Relaxed structures from a DFT study of MeCHO adsorbed on bare W(110)

They can include metastable forms and reference structures, such as a clean host or a free molecule. Learned potentials proposed many of the starting structures, and made any amorphous part.

A slab (C2H4OW64), relaxed in rev-vdW-DF2 with the first 32 atoms held:
71
Lattice="10.9873 0 0 -3.6624 10.3589 0 0 0 28.0924" pbc="T T F"
W 0.916 1.295 5.016
W 3.662 1.295 5.016
W 6.409 1.295 5.016
W 9.156 1.295 5.016
W 0 3.885 5.016
W 2.747 3.885 5.016
W 5.494 3.885 5.016
W 8.24 3.885 5.016
W -0.916 6.474 5.016
W 1.831 6.474 5.016
W 4.578 6.474 5.016
W 7.325 6.474 5.016
W -1.831 9.064 5.016
W 0.916 9.064 5.016
W 3.662 9.064 5.016
W 6.409 9.064 5.016
W 0 0 7.259
W 2.747 0 7.259
W 5.494 0 7.259
W 8.24 0 7.259
W -0.916 2.59 7.259
W 1.831 2.59 7.259
W 4.578 2.59 7.259
W 7.325 2.59 7.259
W -1.831 5.179 7.259
W 0.916 5.179 7.259
W 3.662 5.179 7.259
W 6.409 5.179 7.259
W -2.747 7.77 7.259
W 0 7.77 7.259
W 2.747 7.77 7.259
W 5.494 7.77 7.259
W 0.905 1.27 9.476
W 3.658 1.3 9.521
W 6.392 1.304 9.51
W 9.147 1.294 9.501
W 0.007 3.883 9.508
W 2.751 3.89 9.518
W 5.483 3.891 9.52
W 8.241 3.884 9.498
W -0.9 6.466 9.51
W 1.84 6.474 9.514
W 4.583 6.498 9.484
W 7.333 6.475 9.506
W -1.827 9.057 9.508
W 0.916 9.066 9.508
W 3.657 9.072 9.506
W 6.409 9.065 9.509
W 5.473 0.023 11.677
W 8.229 0.005 11.671
W 1.763 2.528 11.664
W 4.592 2.607 11.748
W 7.301 2.617 11.673
W 10.041 2.582 11.658
W 0.956 5.141 11.739
W -1.791 5.161 11.672
W 3.695 5.241 11.713
W 6.452 5.207 11.65
W 0.017 7.748 11.673
W -2.74 7.768 11.677
W 2.748 7.774 11.673
W 5.492 7.772 11.665
W -0.917 10.344 11.673
W 7.319 10.341 11.663
O 3.699 3.908 13.307
C 2.24 3.925 13.428
H 1.966 2.793 13.616
C 1.826 4.577 14.739
H 2.132 5.631 14.763
H 0.735 4.525 14.863
H 2.305 4.052 15.584

A slab (C2H4OW64), relaxed in vdW-DF2 with the first 32 atoms held:
71
Lattice="11.2424 0 0 -3.7475 10.5994 0 0 0 28.7448" pbc="T T F"
W 0.937 1.325 5.133
W 3.747 1.325 5.133
W 6.558 1.325 5.133
W 9.369 1.325 5.133
W 0 3.975 5.133
W 2.811 3.975 5.133
W 5.622 3.975 5.133
W 8.431 3.975 5.133
W -0.937 6.625 5.133
W 1.873 6.625 5.133
W 4.684 6.625 5.133
W 7.495 6.625 5.133
W -1.874 9.274 5.133
W 0.937 9.274 5.133
W 3.747 9.274 5.133
W 6.558 9.274 5.133
W 0 0 7.428
W 2.811 0 7.428
W 5.622 0 7.428
W 8.431 0 7.428
W -0.937 2.65 7.428
W 1.873 2.65 7.428
W 4.684 2.65 7.428
W 7.495 2.65 7.428
W -1.874 5.299 7.428
W 0.937 5.299 7.428
W 3.747 5.299 7.428
W 6.558 5.299 7.428
W -2.811 7.95 7.428
W 0 7.95 7.428
W 2.811 7.95 7.428
W 5.622 7.95 7.428
W 0.926 1.302 9.703
W 3.742 1.331 9.747
W 6.538 1.335 9.733
W 9.358 1.323 9.725
W 0.007 3.975 9.734
W 5.608 3.982 9.745
W 8.432 3.974 9.721
W -0.917 6.614 9.735
W 1.885 6.622 9.74
W 7.504 6.626 9.729
W 4.692 6.652 9.703
W -1.87 9.267 9.732
W 0.937 9.275 9.732
W 3.742 9.284 9.73
W 6.559 9.277 9.733
W 2.814 3.979 9.75
W 8.418 0.005 11.948
W 1.783 2.569 11.942
W 10.267 2.633 11.93
W 7.464 2.68 11.948
W -1.831 5.276 11.948
W 6.606 5.334 11.923
W 0.021 7.922 11.948
W 2.816 7.956 11.945
W 5.623 7.961 11.939
W -0.945 10.581 11.945
W 7.486 10.575 11.942
W 5.596 0.027 11.952
W 4.703 2.658 12.023
W 0.965 5.252 12.023
W 3.799 5.389 11.984
W -2.802 7.948 11.953
O 3.747 4.011 13.586
C 2.263 4.009 13.789
H 2.019 2.914 13.994
C 1.92 4.702 15.115
H 2.19 5.758 15.089
H 0.85 4.62 15.314
H 2.466 4.223 15.934
